Relaxed structures: Pm-3m PdCu3(100) on R-3c Al2O3(11-23)

3 cells of PdCu3(100) on 1 of Al2O3(11-23), with [011] along [01-1-1]; the film is strained by +3.1% and −2.5% in the plane and +0.0% along its normal. The learned potential PET-MAD placed the film on the substrate, for up to three pairs of terminations. DFT then relaxed up to 6 Å on each side of the interface, with the rest of the substrate held and the rest of the film rigid, and the same atoms of each slab alone.

The interface (32 Al, 36 Cu, 48 O and 12 Pd atoms), relaxed in r2SCAN+rVV10:
128
Lattice="5.1145 0 0 2.2049 7.9246 0 0 0 43.2" pbc="T T F"
Al 4.416 0.337 6.59
O 2.74 0.616 6.6
O 3.431 3.357 6.76
O 4.097 5.739 6.785
O 6.19 3.881 6.871
Al 2.481 4.957 6.944
O 6.714 6.601 7.017
O 0.41 1.463 7.098
Al 2.046 2.3 7.085
Al 4.71 4.222 7.776
Al 4.776 6.993 7.798
O 2.776 4.918 8.768
O 2.008 2.165 8.927
O 3.492 7.645 8.906
O 3.901 0.231 9.031
Al 5.369 1.388 8.958
O 5.398 5.72 9.072
O 4.568 3.009 9.245
Al 2.025 6.515 9.151
Al 2.791 3.528 9.914
Al 2.469 0.737 10.142
O 0.639 1.24 10.807
O 1.324 4.016 10.965
Al 5.324 5.634 10.966
O 1.999 6.443 10.965
O 3.206 2.07 11.199
Al 4.996 2.879 11.198
O 3.881 4.497 11.199
O 4.556 7.27 11.368
Al 2.766 7.768 12.006
Al 2.439 5.013 12.238
O 5.763 5.512 12.876
O 4.234 0.361 13.045
Al 3.119 1.978 13.046
O 4.909 2.788 13.045
O 1.676 0.841 13.28
O 3.206 6.339 13.28
Al 4.996 7.148 13.279
O 2.351 3.615 13.449
Al 5.676 4.113 14.086
Al 5.348 1.358 14.319
O 3.558 1.856 14.957
O 4.234 4.63 15.126
Al 3.119 6.247 15.127
O 4.909 7.057 15.126
O 1.001 2.683 15.36
Al 2.791 3.492 15.359
O 1.676 5.11 15.36
O 2.352 7.884 15.529
Al 3.471 0.457 16.167
Al 5.348 5.627 16.4
O 3.558 6.125 17.038
O 2.029 0.974 17.207
Al 0.914 2.592 17.207
O 2.704 3.401 17.207
O 4.589 1.452 17.447
O 6.129 6.955 17.439
Al 2.801 7.771 17.471
O 5.268 4.222 17.6
Al 3.462 4.726 18.245
Al 3.128 1.945 18.489
O 1.361 2.456 19.175
O 2.028 5.257 19.276
Al 6.064 6.86 19.27
O 2.724 7.703 19.351
O 3.908 3.271 19.483
Al 5.698 4.104 19.471
O 4.602 5.741 19.484
O 3.092 0.562 19.701
Al 1.249 1.157 20.534
Al 3.231 6.273 20.582
Al 3.884 3.191 21.309
O 5.513 4.02 21.267
O 6.527 6.721 21.255
Al 3.483 0.416 21.537
O 4.9 1.547 21.564
O 2.51 2.029 21.724
O 3.063 4.785 21.701
O 4.014 7.531 21.65
Al 6.477 5.141 22.137
Cu 4.951 1.658 23.731
Cu 4.309 7.249 23.687
Cu 2.366 1.981 23.761
Cu 6.9 6.971 24.02
Cu 4.928 4.687 24.101
Cu 2.321 4.527 24.192
Cu 1.014 0.533 25.638
Pd 3.544 0.556 25.637
Pd 0.989 3.069 25.687
Cu 3.592 3.144 25.702
Pd 3.505 5.934 25.793
Cu 6.034 5.819 25.944
Cu 4.853 1.839 27.536
Cu 2.248 4.453 27.529
Cu 2.305 1.849 27.552
Cu 4.772 4.457 27.561
Cu 2.103 7.21 27.573
Cu 4.665 7.204 27.595
Cu 1.107 0.547 29.375
Pd 3.665 0.547 29.375
Pd 0.99 3.189 29.375
Cu 3.547 3.189 29.375
Pd 3.43 5.83 29.375
Cu 5.987 5.83 29.375
Cu 2.327 1.868 31.207
Cu 4.885 1.868 31.207
Cu 2.21 4.509 31.207
Cu 4.767 4.509 31.207
Cu 2.092 7.151 31.207
Cu 4.65 7.151 31.207
Cu 1.107 0.547 33.005
Pd 3.666 0.547 33.01
Pd 0.992 3.188 33.01
Cu 3.547 3.189 33.005
Pd 3.431 5.83 33.01
Cu 5.987 5.83 33.005
Cu 2.33 1.87 34.824
Cu 4.886 1.868 34.835
Cu 2.211 4.509 34.835
Cu 4.77 4.512 34.824
Cu 2.095 7.153 34.824
Cu 4.651 7.151 34.835
Cu 1.11 0.547 36.507
Cu 3.55 3.189 36.507
Cu 5.99 5.83 36.507
Pd 3.667 0.547 36.667
Pd 0.992 3.189 36.667
Pd 3.432 5.83 36.667

The strained slab of Pm-3m PdCu3(100) alone (36 Cu and 12 Pd atoms), relaxed in r2SCAN+rVV10:
48
Lattice="5.1145 0 0 2.2049 7.9246 0 0 0 25.92" pbc="T T F"
Cu 2.353 1.839 6.642
Cu 4.912 1.844 6.612
Cu 2.241 4.478 6.613
Cu 4.798 4.484 6.644
Cu 2.118 7.123 6.643
Cu 4.674 7.123 6.614
Cu 1.133 0.519 8.395
Pd 3.692 0.522 8.389
Pd 1.018 3.159 8.393
Cu 3.575 3.161 8.394
Pd 3.457 5.802 8.393
Cu 6.015 5.803 8.397
Cu 2.354 1.84 10.218
Cu 4.91 1.84 10.215
Cu 2.236 4.482 10.215
Cu 4.793 4.481 10.216
Cu 2.118 7.125 10.216
Cu 4.677 7.126 10.213
Cu 1.136 0.52 12.017
Pd 3.693 0.52 12.017
Pd 1.018 3.162 12.017
Cu 3.575 3.162 12.017
Pd 3.458 5.803 12.017
Cu 6.015 5.803 12.017
Cu 2.356 1.841 13.849
Cu 4.913 1.841 13.849
Cu 2.238 4.482 13.849
Cu 4.795 4.482 13.849
Cu 2.121 7.124 13.849
Cu 4.678 7.124 13.849
Cu 1.135 0.52 15.647
Cu 3.575 3.162 15.647
Cu 6.015 5.803 15.647
Pd 3.694 0.52 15.652
Pd 1.02 3.161 15.652
Pd 3.459 5.803 15.652
Cu 2.358 1.843 17.466
Cu 4.914 1.841 17.477
Cu 2.239 4.482 17.477
Cu 4.798 4.485 17.466
Cu 2.123 7.126 17.466
Cu 4.679 7.124 17.477
Cu 1.138 0.52 19.149
Cu 3.578 3.162 19.149
Cu 6.018 5.803 19.149
Pd 3.695 0.52 19.308
Pd 1.02 3.162 19.308
Pd 3.46 5.803 19.308

The interface (32 Al, 36 Cu, 48 O and 12 Pd atoms), relaxed in r2SCAN+rVV10:
128
Lattice="5.1145 0 0 2.2049 7.9246 0 0 0 43.2" pbc="T T F"
Al 4.416 0.337 6.598
O 2.74 0.616 6.608
O 3.431 3.357 6.768
O 4.097 5.739 6.793
O 6.19 3.881 6.879
Al 2.481 4.957 6.952
O 6.714 6.601 7.025
O 0.41 1.463 7.105
Al 2.046 2.3 7.093
Al 4.71 4.222 7.783
Al 4.776 6.993 7.806
O 2.776 4.918 8.776
O 2.008 2.165 8.934
O 3.492 7.645 8.914
O 3.901 0.231 9.039
Al 5.369 1.388 8.966
O 5.398 5.72 9.08
Al 2.025 6.515 9.159
O 4.568 3.009 9.253
Al 2.791 3.528 9.921
Al 2.469 0.737 10.15
O 0.639 1.24 10.815
O 1.324 4.016 10.973
Al 5.324 5.634 10.973
O 1.999 6.443 10.973
O 3.206 2.07 11.207
Al 4.996 2.879 11.206
O 3.881 4.497 11.207
O 4.556 7.27 11.376
Al 2.766 7.768 12.014
Al 2.439 5.013 12.246
O 5.763 5.512 12.884
O 4.234 0.361 13.053
Al 3.119 1.978 13.054
O 4.909 2.788 13.053
O 1.676 0.841 13.287
O 3.206 6.339 13.287
Al 4.996 7.148 13.286
O 2.351 3.615 13.456
Al 5.676 4.113 14.094
Al 5.348 1.358 14.327
O 3.558 1.856 14.965
O 4.234 4.63 15.134
Al 3.119 6.247 15.134
O 4.909 7.057 15.134
O 1.001 2.683 15.368
Al 2.791 3.492 15.367
O 1.676 5.11 15.368
O 2.352 7.884 15.537
Al 3.471 0.457 16.175
Al 5.348 5.627 16.407
O 3.558 6.125 17.045
O 2.029 0.974 17.214
Al 0.914 2.592 17.215
O 2.704 3.401 17.214
O 6.13 6.951 17.447
O 4.588 1.452 17.456
Al 2.801 7.771 17.478
O 5.271 4.227 17.611
Al 3.464 4.726 18.255
Al 3.126 1.946 18.498
O 1.355 2.458 19.171
O 2.035 5.258 19.298
Al 6.063 6.856 19.276
O 2.718 7.703 19.364
O 3.908 3.278 19.492
Al 5.702 4.108 19.482
O 4.601 5.743 19.502
O 3.086 0.549 19.696
Al 1.222 1.172 20.538
Al 3.228 6.28 20.601
Al 3.891 3.19 21.318
O 5.534 4.021 21.278
O 6.521 6.717 21.28
Al 3.464 0.429 21.521
O 4.875 1.554 21.561
O 2.491 2.046 21.664
O 3.999 7.547 21.678
O 3.087 4.8 21.755
Al 6.485 5.133 22.188
Cu 4.144 7.343 23.746
Cu 4.664 1.882 23.89
Pd 2.094 2.094 23.853
Pd 6.717 7.159 23.94
Pd 4.517 4.664 23.96
Cu 1.941 4.613 24.452
Cu 0.799 0.671 25.675
Cu 3.306 0.651 25.715
Cu 3.308 3.184 25.787
Cu 5.75 3.176 25.78
Cu 5.628 5.999 25.834
Cu 3.199 6.094 25.787
Cu 1.905 4.62 27.526
Pd 2.005 1.963 27.591
Cu 4.563 1.952 27.619
Pd 4.451 4.608 27.585
Cu 4.352 7.283 27.634
Pd 6.908 7.288 27.588
Cu 0.795 0.659 29.404
Cu 3.352 0.659 29.404
Cu 3.235 3.301 29.404
Cu 5.792 3.301 29.404
Cu 3.117 5.942 29.404
Cu 5.675 5.942 29.404
Pd 2.015 1.98 31.236
Cu 4.572 1.98 31.236
Cu 1.897 4.622 31.236
Pd 4.455 4.622 31.236
Cu 4.337 7.263 31.236
Pd 6.895 7.263 31.236
Cu 0.794 0.659 33.039
Cu 3.349 0.657 33.038
Cu 3.234 3.301 33.039
Cu 5.789 3.298 33.038
Cu 3.114 5.94 33.038
Cu 5.674 5.942 33.039
Pd 2.014 1.979 34.865
Cu 4.572 1.978 34.855
Cu 1.897 4.62 34.855
Pd 4.454 4.621 34.865
Cu 4.337 7.262 34.855
Pd 6.894 7.262 34.865
Cu 0.795 0.657 36.642
Cu 3.352 0.659 36.611
Cu 3.235 3.299 36.642
Cu 5.792 3.3 36.611
Cu 3.117 5.942 36.611
Cu 5.675 5.941 36.642

The strained slab of Pm-3m PdCu3(100) alone (36 Cu and 12 Pd atoms), relaxed in r2SCAN+rVV10:
48
Lattice="5.1145 0 0 2.2049 7.9246 0 0 0 25.92" pbc="T T F"
Pd 2.051 1.969 6.611
Pd 4.492 4.613 6.612
Pd 6.934 7.253 6.612
Cu 4.608 1.97 6.774
Cu 1.934 4.609 6.774
Cu 4.377 7.253 6.775
Cu 0.832 0.649 8.442
Cu 3.27 3.29 8.441
Cu 5.713 5.933 8.442
Cu 3.389 0.65 8.457
Cu 5.828 3.29 8.456
Cu 3.155 5.932 8.456
Pd 2.052 1.97 10.267
Cu 4.609 1.969 10.274
Cu 1.934 4.611 10.271
Pd 4.492 4.611 10.266
Cu 4.374 7.252 10.274
Pd 6.932 7.253 10.267
Cu 0.831 0.649 12.071
Cu 3.388 0.649 12.071
Cu 3.271 3.291 12.071
Cu 5.828 3.291 12.071
Cu 3.154 5.933 12.071
Cu 5.711 5.933 12.071
Pd 2.051 1.97 13.903
Cu 4.608 1.97 13.903
Cu 1.934 4.612 13.903
Pd 4.491 4.612 13.903
Cu 4.373 7.253 13.903
Pd 6.931 7.253 13.903
Cu 0.83 0.649 15.706
Cu 3.385 0.647 15.704
Cu 3.27 3.291 15.706
Cu 5.825 3.288 15.704
Cu 3.15 5.93 15.704
Cu 5.71 5.932 15.706
Pd 2.05 1.969 17.531
Cu 4.608 1.969 17.521
Cu 1.933 4.61 17.521
Pd 4.49 4.611 17.531
Cu 4.373 7.252 17.521
Pd 6.93 7.252 17.531
Cu 0.832 0.648 19.309
Cu 3.388 0.649 19.277
Cu 3.271 3.289 19.309
Cu 5.828 3.29 19.277
Cu 3.153 5.932 19.277
Cu 5.711 5.931 19.309
